Relaxed crystal structures

Cu3Zn(OH)6Cl2 (R-3m), relaxed in r2SCAN:
{"group": "R-3m", "cell": {"a": 6.862, "c": 13.91}, "sites": [["Cu", "9d", 0.5, 0, 0.5], ["Zn", "3a", 0, 0, 0], ["O", "18h", 0.1265, 0.8735, 0.1067], ["H", "18h", 0.1319, 0.8681, 0.5888], ["Cl", "6c", 0, 0, 0.3111]]}

Cu3Mo2Cl9 (Cm), relaxed in r2SCAN:
{"group": "Cm", "cell": {"a": 6.528, "b": 10.928, "c": 8.912, "beta": 104.41}, "sites": [["Mo", "2a", 0.052, 0, 0.156], ["Mo", "2a", 0.9396, 0, 0.8368], ["Cl", "2a", 0.6816, 0, 0.0039], ["Cl", "4b", 0.1531, 0.1574, -0.0045], ["Cl", "2a", 0.4168, 0, 0.3247], ["Cl", "4b", 0.9514, 0.1622, 0.3191], ["Cl", "2a", 0.1589, 0, 0.6575], ["Cl", "4b", 0.7146, 0.159, 0.6734], ["Cu", "4b", 0.1495, 0.3374, 0.4049], ["Cu", "2a", 0.5001, 0, 0.725]]}

Cu3Mo2Cl9 (Cm), relaxed in r2SCAN:
{"group": "Cm", "cell": {"a": 6.53, "b": 10.914, "c": 9.217, "beta": 103.55}, "sites": [["Mo", "2a", 0.052, 0, 0.156], ["Mo", "2a", 0.9338, 0, 0.7953], ["Cl", "2a", 0.6939, 0, -0.0218], ["Cl", "4b", 0.1358, 0.1485, -0.0242], ["Cl", "2a", 0.4145, 0, 0.3087], ["Cl", "4b", 0.9385, 0.1643, 0.3027], ["Cl", "2a", 0.1649, 0, 0.6296], ["Cl", "4b", 0.7092, 0.1609, 0.6487], ["Cu", "4b", 0.1392, 0.336, 0.3918], ["Cu", "2a", 0.5034, 0, 0.7144]]}

NaCu2Mo2Cl9 (P-6), relaxed in r2SCAN:
{"group": "P-6", "cell": {"a": 6.415, "c": 9.299}, "sites": [["Mo", "2g", 0, 0, 0.1496], ["Cl", "3j", 0.3127, 1, 0], ["Cl", "6l", 0.3126, 0.3106, 0.3043], ["Cu", "2h", "1/3", "2/3", 0.2943], ["Na", "1f", "2/3", "1/3", 0.5]]}

NaCu2W2Cl9 (P-6), relaxed in r2SCAN:
{"group": "P-6", "cell": {"a": 6.445, "c": 9.071}, "sites": [["W", "2g", 0, 0, 0.1429], ["Cl", "3j", 0.322, 0.0019, 0], ["Cl", "6l", 0.3097, 0.3096, 0.3005], ["Cu", "2h", "1/3", "2/3", 0.2879], ["Na", "1f", "2/3", "1/3", 0.5]]}

KCu2Mo2Cl9 (P-6), relaxed in r2SCAN:
{"group": "P-6", "cell": {"a": 6.552, "c": 9.765}, "sites": [["Mo", "2g", 0, 0, 0.1417], ["Cl", "3j", 0.3143, 0.0138, 0], ["Cl", "6l", 0.2956, 0.3116, 0.2896], ["Cu", "2h", "1/3", "2/3", 0.2693], ["K", "1f", "2/3", "1/3", 0.5]]}

KCu2Mo2Cl9 (P1), relaxed in r2SCAN:
{"group": "P1", "cell": {"a": 7.338, "b": 6.774, "c": 8.885, "alpha": 95.66, "beta": 72.98, "gamma": 122.06}, "sites": [["Mo", "1a", 0.955, 0.992, 0.157], ["Mo", "1a", 0.0347, -0.0131, 0.8215], ["Cl", "1a", 0.3199, 0.1063, -0.0373], ["Cl", "1a", 0.9138, 0.2321, -0.0083], ["Cl", "1a", 0.7525, 0.6522, 0.0143], ["Cl", "1a", 0.1666, 0.324, 0.2997], ["Cl", "1a", 0.5998, 0.9097, 0.343], ["Cl", "1a", -0.0169, 0.7269, 0.3034], ["Cl", "1a", 0.3385, 0.2956, 0.6229], ["Cl", "1a", 0.7558, 0.9032, 0.6905], ["Cl", "1a", 0.1345, 0.7059, 0.6837], ["Cu", "1a", 0.1215, 0.5939, 0.4426], ["Cu", "1a", 0.4768, 0.6657, 0.5525], ["K", "1a", 0.3563, 0.6893, 0.0101]]}

KCu2Mo2Cl9 (R32), relaxed in r2SCAN:
{"group": "R32", "cell": {"a": 6.53, "c": 29.396}, "sites": [["Mo", "6c", 0, 0, 0.0471], ["Cl", "9d", 0.3087, 0, 0], ["Cl", "18f", 0.3107, 0.2981, 0.0963], ["Cu", "6c", 0, 0, 0.2439], ["K", "3b", 0, 0, 0.5]]}
